Relaxed crystal structures

ZnGa2GeP4 (I-42m), relaxed in HSE06:
{"group": "I-42m", "cell": {"a": 5.47, "c": 10.829}, "sites": [["Zn", "2a", 0, 0, 0], ["Ga", "4d", 0, 0.5, 0.25], ["Ge", "2b", 0, 0, 0.5], ["P", "8i", 0.2462, 0.2462, 0.3758]]}

ZnGa2SiP4 (I-42m), relaxed in HSE06:
{"group": "I-42m", "cell": {"a": 5.436, "c": 10.688}, "sites": [["Zn", "2a", 0, 0, 0], ["Ga", "4d", 0, 0.5, 0.25], ["Si", "2b", 0, 0, 0.5], ["P", "8i", 0.24, 0.24, 0.3784]]}

ZnAl2SiAs4 (I-42m), relaxed in HSE06:
{"group": "I-42m", "cell": {"a": 5.661, "c": 11.129}, "sites": [["Zn", "2a", 0, 0, 0], ["Al", "4d", 0, 0.5, 0.25], ["Si", "2b", 0, 0, 0.5], ["As", "8i", 0.2409, 0.2409, 0.3774]]}

ZnGa2SnP4 (I-42m), relaxed in HSE06:
{"group": "I-42m", "cell": {"a": 5.56, "c": 11.153}, "sites": [["Zn", "2a", 0, 0, 0], ["Ga", "4d", 0, 0.5, 0.25], ["Sn", "2b", 0, 0, 0.5], ["P", "8i", 0.2597, 0.2597, 0.3703]]}

ZnAl2GeAs4 (I-42m), relaxed in HSE06:
{"group": "I-42m", "cell": {"a": 5.698, "c": 11.254}, "sites": [["Zn", "2a", 0, 0, 0], ["Al", "4d", 0, 0.5, 0.25], ["Ge", "2b", 0, 0, 0.5], ["As", "8i", 0.2469, 0.2469, 0.375]]}

ZnAl2SnAs4 (I-42m), relaxed in HSE06:
{"group": "I-42m", "cell": {"a": 5.783, "c": 11.544}, "sites": [["Zn", "2a", 0, 0, 0], ["Al", "4d", 0, 0.5, 0.25], ["Sn", "2b", 0, 0, 0.5], ["As", "8i", 0.26, 0.26, 0.3698]]}

ZnAl2GeP4 (I-42m), relaxed in HSE06:
{"group": "I-42m", "cell": {"a": 5.483, "c": 10.821}, "sites": [["Zn", "2a", 0, 0, 0], ["Al", "4d", 0, 0.5, 0.25], ["Ge", "2b", 0, 0, 0.5], ["P", "8i", 0.2451, 0.2451, 0.3753]]}

ZnSiAs2 (I-42d), relaxed in HSEsol:
{"group": "I-42d", "cell": {"a": 5.578, "c": 10.848}, "sites": [["Zn", "4a", 0, 0, 0], ["Si", "4b", 0, 0, 0.5], ["As", "8d", 0.2638, 0.25, 0.125]]}

ZnGaAlSiAs4 (P-421m), relaxed in HSE06:
{"group": "P-42_1m", "cell": {"a": 5.665, "c": 11.121}, "sites": [["Al", "2a", 0, 0, 0], ["Ga", "2b", 0, 0, 0.5], ["Zn", "2c", 0, 0.5, 0.7514], ["Si", "2c", 0, 0.5, 0.2508], ["As", "4e", 0.2403, 0.7403, 0.1274], ["As", "4e", 0.2573, 0.7573, 0.6281]]}

ZnAl2SiAs4 (P2221), relaxed in HSE06:
{"group": "P222_1", "cell": {"a": 11.142, "b": 5.684, "c": 5.631}, "sites": [["Zn", "2a", 0.8772, 0, 0], ["Si", "2b", 0.1217, 0.5, 0], ["Al", "2a", 0.3719, 0, 0], ["Al", "2b", 0.6278, 0.5, 0], ["As", "2c", 0, 0.2603, 0.25], ["As", "2d", 0.5, 0.2449, 0.25], ["As", "4e", 0.2441, 0.7455, 0.2408]]}

ZnAl2GeAs4 (P2221), relaxed in HSE06:
{"group": "P222_1", "cell": {"a": 11.291, "b": 5.7, "c": 5.678}, "sites": [["Zn", "2a", 0.8747, 0, 0], ["Ge", "2b", 0.1237, 0.5, 0], ["Al", "2a", 0.3742, 0, 0], ["Al", "2b", 0.6255, 0.5, 0], ["As", "2c", 0, 0.2489, 0.25], ["As", "2d", 0.5, 0.2458, 0.25], ["As", "4e", 0.2491, 0.7504, 0.2472]]}

ZnAl2SiAs4 (Pmn21), relaxed in HSE06:
{"group": "Pmn2_1", "cell": {"a": 7.98, "b": 6.844, "c": 6.54}, "sites": [["Al", "4b", 0.2518, 0.3311, 0], ["Zn", "2a", 0, 0.8417, 0.0007], ["Si", "2a", 0, 0.1729, 0.4993], ["As", "4b", 0.2429, 0.3294, 0.3776], ["As", "2a", 0, 0.8481, 0.3798], ["As", "2a", 0, 0.177, 0.861]]}
